Relaxed structures: Fm-3m KF(100) on R-3m RbNdO2(0001)

5 cells of KF(100) on 6 of RbNdO2(0001), with [011] along [11-20]; the film is strained by +1.2% and −2.6% in the plane and +0.5% along its normal. The learned potential PET-MAD placed the film on the substrate, for up to three pairs of terminations. DFT then relaxed up to 6 Å on each side of the interface, with the rest of the substrate held and the rest of the film rigid, and the same atoms of each slab alone.

The interface (35 F, 35 K, 18 Nd, 36 O and 18 Rb atoms), relaxed in r2SCAN+rVV10:
142
Lattice="-1.8169 3.147 0 -16.3525 -9.4411 0 0 0 51.2" pbc="T T F"
Rb -14.741 -6.412 6.62
Rb -9.29 -3.265 6.62
Rb -3.839 -0.118 6.62
O -12.835 -7.408 8.414
O -7.384 -4.261 8.414
O -1.933 -1.114 8.414
O -16.303 -7.312 8.608
O -10.852 -4.165 8.608
O -5.401 -1.018 8.608
Nd -12.726 -5.245 9.561
Nd -7.276 -2.098 9.561
Nd -1.825 1.049 9.561
Nd -14.555 -8.399 9.822
Nd -9.104 -5.252 9.822
Nd -3.653 -2.105 9.822
O -10.971 -6.333 10.906
O -5.52 -3.186 10.906
O -0.07 -0.039 10.906
O -14.498 -6.269 10.999
O -9.047 -3.122 10.999
O -3.596 0.025 10.999
Rb -16.352 -7.343 12.971
Rb -12.719 -7.343 12.971
Rb -10.902 -4.196 12.971
Rb -7.268 -4.196 12.971
Rb -5.451 -1.049 12.971
Rb -1.817 -1.049 12.971
O -14.535 -8.392 15.036
O -12.719 -5.245 15.036
O -9.085 -5.245 15.036
O -7.268 -2.098 15.036
O -3.634 -2.098 15.036
O -1.817 1.049 15.036
Nd -14.536 -6.294 16.23
Nd -10.902 -6.294 16.23
Nd -9.085 -3.147 16.23
Nd -5.451 -3.147 16.23
Nd -3.634 0 16.23
Nd 0 0 16.23
O -16.352 -7.343 17.424
O -12.719 -7.343 17.424
O -10.902 -4.196 17.424
O -7.268 -4.196 17.424
O -5.451 -1.049 17.424
O -1.817 -1.049 17.424
Rb -14.535 -8.392 19.49
Rb -12.719 -5.245 19.49
Rb -9.085 -5.245 19.49
Rb -7.268 -2.098 19.49
Rb -3.634 -2.098 19.49
Rb -1.817 1.049 19.49
O -14.573 -6.312 21.523
O -9.129 -3.168 21.53
O -3.684 -0.025 21.52
O -16.302 -9.408 21.592
O -10.842 -6.255 21.619
O -5.397 -3.111 21.603
Nd -1.808 -1.039 22.644
Nd -12.705 -7.331 22.65
Nd -7.259 -4.185 22.651
Nd -16.371 -7.35 22.851
Nd -10.912 -4.197 22.881
Nd -5.466 -1.053 22.856
O -1.882 1.016 23.842
O -12.781 -5.277 23.87
O -7.326 -2.126 23.862
O -14.448 -8.337 24.008
O -8.976 -5.176 24.031
O -3.539 -2.037 24.022
Rb -14.416 -6.218 25.691
Rb -8.912 -3.032 25.724
Rb -3.504 0.087 25.706
K -5.226 -2.942 28.349
K -11.693 -6.675 28.446
K -15.084 -8.632 28.541
F -14.3 -6.078 28.562
F -7.8 -2.331 28.558
F -4.46 -0.401 28.557
K -8.514 -4.844 28.702
F -11 -4.179 28.681
K -1.913 -1.03 28.687
F -1.241 1.458 28.71
F -15.028 -8.595 31.209
F -11.759 -6.708 31.189
K -14.294 -6.074 31.183
F -5.222 -2.934 31.156
K -7.742 -2.291 31.202
K -4.517 -0.429 31.197
F -8.482 -4.816 31.265
K -11.051 -4.201 31.258
F -1.959 -1.05 31.26
K -1.212 1.479 31.275
K -15.031 -8.596 33.872
K -11.76 -6.708 33.872
F -14.304 -6.079 33.872
K -8.49 -4.82 33.872
F -11.034 -4.19 33.872
K -5.219 -2.932 33.872
F -7.763 -2.302 33.872
K -1.949 -1.043 33.872
F -4.493 -0.414 33.872
F -1.222 1.474 33.872
F -15.031 -8.596 36.523
F -11.76 -6.708 36.523
K -14.304 -6.079 36.523
F -8.49 -4.82 36.523
K -11.034 -4.19 36.523
F -5.219 -2.932 36.523
K -7.763 -2.302 36.523
F -1.949 -1.043 36.523
K -4.493 -0.414 36.523
K -1.222 1.474 36.523
K -15.031 -8.596 39.173
K -11.76 -6.708 39.173
F -14.304 -6.079 39.173
K -8.49 -4.82 39.173
F -11.034 -4.19 39.173
K -5.219 -2.932 39.173
F -7.763 -2.302 39.173
K -1.949 -1.043 39.173
F -4.493 -0.414 39.173
F -1.222 1.474 39.173
F -15.03 -8.591 41.836
F -11.759 -6.703 41.836
K -14.295 -6.071 41.825
F -8.489 -4.815 41.836
K -11.025 -4.183 41.825
F -5.218 -2.926 41.836
K -7.755 -2.295 41.825
F -1.948 -1.038 41.836
K -4.484 -0.406 41.825
K -1.214 1.482 41.825
K -15.031 -8.596 44.478
K -11.761 -6.707 44.478
F -14.306 -6.079 44.456
K -8.49 -4.819 44.478
F -11.036 -4.191 44.456
K -5.22 -2.931 44.478
F -7.765 -2.302 44.456
K -1.949 -1.043 44.478
F -4.495 -0.414 44.456
F -1.224 1.474 44.456

The strained slab of Fm-3m KF(100) alone (35 F and 35 K atoms), relaxed in r2SCAN+rVV10:
70
Lattice="-1.8169 3.147 0 -16.3525 -9.4411 0 0 0 30.24" pbc="T T F"
K -15.03 -8.601 7.164
K -11.759 -6.713 7.164
F -14.304 -6.084 7.182
K -8.489 -4.825 7.164
F -11.034 -4.196 7.182
K -5.218 -2.937 7.164
F -7.763 -2.307 7.182
K -1.948 -1.048 7.164
F -4.493 -0.419 7.182
F -1.222 1.469 7.182
F -15.031 -8.601 9.812
F -11.761 -6.713 9.812
K -14.303 -6.084 9.82
F -8.49 -4.825 9.812
K -11.033 -4.196 9.82
F -5.22 -2.937 9.812
K -7.762 -2.307 9.82
F -1.949 -1.048 9.812
K -4.492 -0.419 9.82
K -1.221 1.469 9.82
K -15.03 -8.602 12.469
K -11.759 -6.714 12.469
F -14.303 -6.084 12.469
K -8.489 -4.825 12.469
F -11.032 -4.196 12.469
K -5.218 -2.937 12.469
F -7.762 -2.308 12.469
K -1.948 -1.049 12.469
F -4.491 -0.419 12.469
F -1.221 1.469 12.469
F -15.03 -8.602 15.12
F -11.759 -6.714 15.12
K -14.303 -6.084 15.12
F -8.489 -4.825 15.12
K -11.032 -4.196 15.12
F -5.218 -2.937 15.12
K -7.762 -2.308 15.12
F -1.948 -1.049 15.12
K -4.491 -0.419 15.12
K -1.221 1.469 15.12
K -15.03 -8.602 17.771
K -11.759 -6.714 17.771
F -14.303 -6.084 17.771
K -8.489 -4.825 17.771
F -11.032 -4.196 17.771
K -5.218 -2.937 17.771
F -7.762 -2.308 17.771
K -1.948 -1.049 17.771
F -4.491 -0.419 17.771
F -1.221 1.469 17.771
F -15.028 -8.597 20.434
F -11.758 -6.708 20.434
K -14.294 -6.077 20.422
F -8.487 -4.82 20.434
K -11.024 -4.188 20.422
F -5.216 -2.932 20.434
K -7.753 -2.3 20.422
F -1.946 -1.044 20.434
K -4.482 -0.412 20.422
K -1.212 1.476 20.422
K -15.03 -8.601 23.076
K -11.759 -6.713 23.076
F -14.305 -6.085 23.053
K -8.489 -4.825 23.076
F -11.034 -4.196 23.053
K -5.218 -2.937 23.076
F -7.764 -2.308 23.053
K -1.948 -1.048 23.076
F -4.493 -0.42 23.053
F -1.223 1.468 23.053
